Relaxed point defects in Bi5Ru2O12 (C2/m)

Each is one defect in a periodic cell, named by the atoms that it adds and removes. Nearby atoms may have rearranged, and its site needn't be the most stable one. Unless it was free, the lattice is the bulk crystal's, which may come from another functional.

One interstitial H atom (Bi10HO24Ru4, net moment 1 μB), relaxed in r2SCAN with the lattice free:
39
Lattice="-6.439 3.0176 -0.0285 2.2043 -0.0062 -7.2271 -6.3804 -8.9285 -0.0204" pbc="T T T"
H -3.68 0.637 -7.077
O -3.006 1.313 -6.906
O -2.213 -4.499 -6.789
O -8.693 -4.399 -6.655
O -2.271 -1.486 -6.627
Bi -6.914 -5.768 -6.191
Bi -0.553 -2.989 -6.187
O -4.769 -2.941 -4.977
O 1.41 0.01 -4.99
O -4.927 -5.941 -4.906
Bi -8.82 -2.977 -4.878
O -4.885 0.046 -4.867
Bi -2.406 -0.078 -4.728
O -7.098 -4.435 -4.399
O -7.174 -1.39 -4.29
O -0.743 -1.553 -4.163
O -7.199 -7.411 -4.033
Ru -5.287 -1.545 -3.671
Ru -5.295 1.61 -3.654
Ru -5.26 -7.503 -3.642
Ru -5.243 -4.331 -3.641
O -9.83 -4.419 -3.244
O -3.34 -1.389 -3.064
O -3.429 1.51 -3.101
O -3.411 -4.442 -2.946
Bi -8.139 -6.002 -2.526
Bi -1.658 -3.012 -2.469
O -5.625 -5.92 -2.411
O -5.759 -2.942 -2.351
O -5.666 0.026 -2.447
O -12.046 -5.908 -2.314
Bi -9.992 -2.863 -1.091
Bi -3.537 -0.065 -1.143
O -8.275 -7.413 -0.793
O -8.093 -1.501 -0.597
O -1.676 -1.384 -0.64
O -8.104 -4.429 -0.301
Bi -6.473 -8.775 -0.111
Bi -6.429 -2.948 -0.025

One O vacancy (Bi30O71Ru12), relaxed in r2SCAN:
113
Lattice="-8.664 2.965 7.2514 0.0069 11.8796 0.0004 -27.855 11.8634 7.3629" pbc="T T T"
Bi -2.794 2.969 1.046
Bi -2.755 8.852 1.081
O -7.074 8.871 2.345
O -7.125 14.826 2.297
O -7.134 11.864 2.429
Bi -4.674 11.863 2.438
O -7.171 5.929 2.484
Bi -4.651 5.903 2.453
O -9.428 4.453 3.101
O -9.396 7.435 3.065
O -9.406 10.43 3.09
O -9.418 13.325 3.174
Ru -7.539 4.36 3.684
Ru -7.59 7.496 3.687
Ru -7.52 10.303 3.657
Ru -13.939 10.48 3.71
Ru -13.903 13.265 3.684
Ru -7.493 13.446 3.655
O -12.042 10.366 4.124
O -5.673 10.397 4.211
O -5.656 13.347 4.216
O -12.028 13.353 4.161
O -5.603 4.513 4.27
O -12.126 7.431 4.314
O -12.135 16.318 4.428
O -5.759 7.381 4.488
Bi -10.395 5.924 4.842
Bi -10.333 11.905 4.813
O -7.965 5.95 4.925
O -14.314 8.883 4.898
Bi -16.817 8.964 4.878
O -7.9 11.86 4.888
Bi -16.768 14.805 4.886
O -14.304 14.843 4.916
O -7.901 2.967 5.027
O -8.01 8.927 4.996
O -14.477 17.837 4.967
O -14.204 11.872 5.085
Bi -12.271 14.925 6.24
Bi -12.249 8.909 6.256
Bi -18.686 11.847 6.279
Bi -18.65 17.806 6.287
O -10.479 4.458 6.653
O -10.402 7.454 6.66
O -17.027 10.284 6.675
O -22.993 13.327 6.704
O -16.98 13.429 6.67
O -10.146 13.453 6.686
O -23.284 16.204 6.707
O -23.357 19.15 6.734
O -10.523 10.404 6.8
O -16.754 16.366 6.787
O -16.863 7.371 6.893
O -23.32 10.363 7.061
Bi -8.7 8.888 7.231
Bi -21.522 14.814 7.234
Bi -8.708 14.856 7.205
Bi -15.185 17.812 7.296
Bi -21.343 8.895 7.359
Bi -14.924 11.884 7.358
O -19.749 10.356 7.811
O -13.289 10.455 7.816
O -13.174 16.278 7.778
O -26.084 16.377 7.791
O -19.632 19.324 7.811
O -13.128 7.569 7.891
O -19.628 13.322 7.919
O -13.427 13.35 7.903
O -19.467 16.439 7.913
O -25.985 19.357 7.922
O -26.135 22.257 7.9
Bi -17.856 8.872 8.345
Bi -17.838 14.826 8.324
Bi -24.181 11.771 8.375
Bi -24.305 17.853 8.361
O -22.051 8.866 9.609
O -22.299 14.833 9.571
O -28.574 17.761 9.613
O -28.597 23.693 9.575
O -22.275 11.885 9.65
Bi -19.751 11.945 9.723
O -28.582 14.792 9.661
O -22.209 17.793 9.724
Bi -19.676 17.763 9.744
O -28.606 20.757 9.741
Bi -26.144 20.803 9.727
Bi -26.105 14.89 9.879
O -24.396 10.399 10.111
O -30.811 19.293 10.208
O -30.821 13.37 10.31
O -24.422 19.28 10.255
O -30.871 22.248 10.436
O -30.932 16.252 10.457
O -24.491 16.311 10.471
O -24.504 13.377 10.585
Ru -22.585 10.284 10.924
Ru -28.984 13.248 10.896
Ru -28.972 16.375 10.915
Ru -22.601 19.371 10.92
Ru -28.978 19.179 10.982
Ru -28.992 22.332 10.972
O -27.081 13.381 11.441
O -27.009 16.215 11.37
O -27.141 22.264 11.528
O -27.147 19.263 11.575
O -29.336 14.808 12.118
Bi -31.815 14.925 12.12
Bi -31.868 20.795 12.19
O -29.381 20.76 12.204
O -29.383 11.896 12.292
O -29.429 17.781 12.299
Bi -33.716 17.879 13.537
Bi -33.73 23.761 13.598

One interstitial He atom (Bi10HeO24Ru4), relaxed in r2SCAN with the lattice free:
39
Lattice="-6.4194 2.9686 -0.0207 2.2078 -0.0026 -7.2417 -6.4266 -8.921 -0.0272" pbc="T T T"
He -4.207 -5.921 -7.211
O -2.309 1.479 -6.655
O -2.225 -4.483 -6.608
O -8.664 -4.385 -6.648
O -2.305 -1.417 -6.615
Bi -7.073 -5.912 -6.183
Bi -0.627 -2.939 -6.151
O -4.994 -2.934 -4.979
O 1.418 0.037 -4.951
O -4.942 -5.915 -4.809
Bi -8.84 -2.939 -4.821
O -4.937 0.035 -4.821
Bi -2.459 0.024 -4.818
O -7.248 -7.341 -4.195
O -7.221 -4.479 -4.201
O -0.811 -1.505 -4.164
O -7.224 -1.398 -4.187
Ru -5.346 -7.474 -3.614
Ru -5.332 -4.35 -3.611
Ru -5.33 -1.534 -3.613
Ru -5.346 1.601 -3.607
O -9.931 -4.46 -3.051
O -3.49 -1.467 -3.052
O -3.491 -4.399 -3.036
O -3.508 1.538 -3.01
Bi -8.222 -5.932 -2.5
Bi -1.773 -2.934 -2.463
O -5.723 -5.91 -2.4
O -5.726 0.034 -2.383
O -5.802 -2.938 -2.283
O 0.598 0.033 -2.259
Bi -10.038 -2.949 -1.015
Bi -3.66 0.045 -1.003
O -8.243 -7.478 -0.635
O -8.225 -4.347 -0.591
O -8.166 -1.502 -0.582
O -1.759 -1.407 -0.571
Bi -6.578 -2.928 -0.065
Bi -0.176 0.021 -0.058
